Relaxed crystal structures

Na3TaO4 (Pmn21), relaxed in r2SCAN:
{"group": "Pmn2_1", "cell": {"a": 7.25, "b": 6.257, "c": 5.508}, "sites": [["Na", "2a", 0, 0.1682, 0], ["Na", "4b", 0.2444, 0.3323, 0.4991], ["Ta", "2a", 0, 0.8306, 0.4838], ["O", "2a", 0, 0.1147, 0.5841], ["O", "2a", 0, 0.8269, 0.148], ["O", "4b", 0.212, 0.6879, 0.5854]]}

Na3MnO4 (Pmn21), relaxed in r2SCAN:
{"group": "Pmn2_1", "cell": {"a": 6.998, "b": 6.036, "c": 5.476}, "sites": [["Na", "2a", 0, 0.152, 0], ["Na", "4b", 0.2438, 0.3236, 0.4959], ["Mn", "2a", 0, 0.8213, 0.4858], ["O", "2a", 0, 0.0885, 0.5811], ["O", "2a", 0, 0.8163, 0.1779], ["O", "4b", 0.2004, 0.6893, 0.5834]]}

Na3CrO4 (P-42m), relaxed in r2SCAN:
{"group": "P-42m", "cell": {"a": 4.924, "c": 4.77}, "sites": [["Cr", "1a", 0, 0, 0], ["Na", "1d", 0.5, 0.5, 0], ["Na", "2f", 0.5, 0, 0.5], ["O", "4n", 0.204, 0.204, 0.1983]]}

Na3VO4 (Imma), relaxed in r2SCAN:
{"group": "Imma", "cell": {"a": 8.699, "b": 6.842, "c": 8.181}, "sites": [["Na", "4e", 0, 0.25, 0.8268], ["Na", "8f", 0.3147, 0, 0], ["V", "4e", 0, 0.25, 0.1822], ["O", "8i", 0.155, 0.25, 0.0531], ["O", "8h", 0, 0.0413, 0.3012]]}

Na3CrO4 (Pmn21), relaxed in r2SCAN:
{"group": "Pmn2_1", "cell": {"a": 7.052, "b": 6.017, "c": 5.472}, "sites": [["Na", "2a", 0, 0.1481, 0.007], ["Na", "4b", 0.2433, 0.3284, 0.5023], ["Cr", "2a", 0, 0.8233, 0.4907], ["O", "2a", 0, 0.0931, 0.5866], ["O", "2a", 0, 0.8072, 0.1815], ["O", "4b", 0.2027, 0.6964, 0.5889]]}

Na3AlO2(O2) (Imma), relaxed in r2SCAN:
{"group": "Imma", "cell": {"a": 7.456, "b": 6.993, "c": 8.979}, "sites": [["Na", "4e", 0, 0.25, 0.7944], ["Na", "8f", 0.2993, 0, 0], ["Al", "4e", 0, 0.25, 0.223], ["O", "8i", 0.1033, 0.25, 0.0371], ["O", "8h", 0, 0.0362, 0.3135]]}

Na3GaO2(O2) (P-1), relaxed in r2SCAN:
{"group": "P-1", "cell": {"a": 6.43, "b": 6.237, "c": 6.78, "alpha": 66.55, "beta": 87.42, "gamma": 62}, "sites": [["Na", "2i", 0.0909, 0.214, 0.1368], ["Na", "2i", 0.2109, 0.6078, 0.5358], ["Na", "2i", 0.3511, 0.0706, 0.7091], ["Ga", "2i", 0.3886, 0.5775, 0.1477], ["O", "2i", -0.0068, 0.5866, 0.2398], ["O", "2i", 0.2525, 0.3648, 0.319], ["O", "2i", 0.3005, 0.699, 0.8459], ["O", "2i", 0.3899, 0.7889, 0.2621]]}

Na6Ga2O4(O2)2He (P1), no spin, relaxed in r2SCAN:
{"group": "P1", "cell": {"a": 6.354, "b": 6.192, "c": 6.863, "alpha": 67.14, "beta": 86.67, "gamma": 63.33}, "sites": [["Na", "1a", 0.0909, 0.214, 0.1368], ["Na", "1a", 0.9011, 0.791, 0.8751], ["Na", "1a", 0.2171, 0.5939, 0.5483], ["Na", "1a", 0.7721, 0.4129, 0.4631], ["Na", "1a", 0.3421, 0.0696, 0.7122], ["Na", "1a", 0.6494, 0.9343, 0.3037], ["Ga", "1a", 0.3842, 0.5804, 0.1536], ["Ga", "1a", 0.6088, 0.4217, 0.8595], ["O", "1a", 0.992, 0.5944, 0.2464], ["O", "1a", 0.0003, 0.4092, 0.7662], ["O", "1a", 0.2438, 0.3672, 0.3263], ["O", "1a", 0.7488, 0.6363, 0.6869], ["O", "1a", 0.3006, 0.6915, 0.8609], ["O", "1a", 0.6926, 0.3101, 0.1525], ["O", "1a", 0.3887, 0.7907, 0.2699], ["O", "1a", 0.604, 0.2135, 0.741], ["He", "1a", 0.022, 0.0171, 0.5011]]}

Na3VO4 (Pnma), relaxed in r2SCAN:
{"group": "Pnma", "cell": {"a": 12.196, "b": 7.036, "c": 5.526}, "sites": [["Na", "4c", 0.0744, 0.25, 0.2164], ["Na", "8d", 0.1641, 0.0028, 0.7891], ["V", "4c", 0.411, 0.25, 0.801], ["O", "4c", 0.0446, 0.25, 0.796], ["O", "4c", 0.409, 0.25, 0.1101], ["O", "8d", 0.1557, 0.5489, 0.2019]]}

Na3VO4 (P-1), relaxed in r2SCAN:
{"group": "P-1", "cell": {"a": 6.046, "b": 5.789, "c": 7.519, "alpha": 53.52, "beta": 94.97, "gamma": 94.35}, "sites": [["Na", "2i", 0.1277, 0.2017, 0.0379], ["Na", "2i", 0.1262, 0.6966, 0.5796], ["Na", "2i", 0.4508, 0.0586, 0.6868], ["V", "2i", 0.3152, 0.5546, 0.1877], ["O", "2i", 0.1447, 0.7031, 0.265], ["O", "2i", 0.2712, 0.1839, 0.3554], ["O", "2i", 0.2291, 0.681, 0.9234], ["O", "2i", 0.5843, 0.6472, 0.211]]}
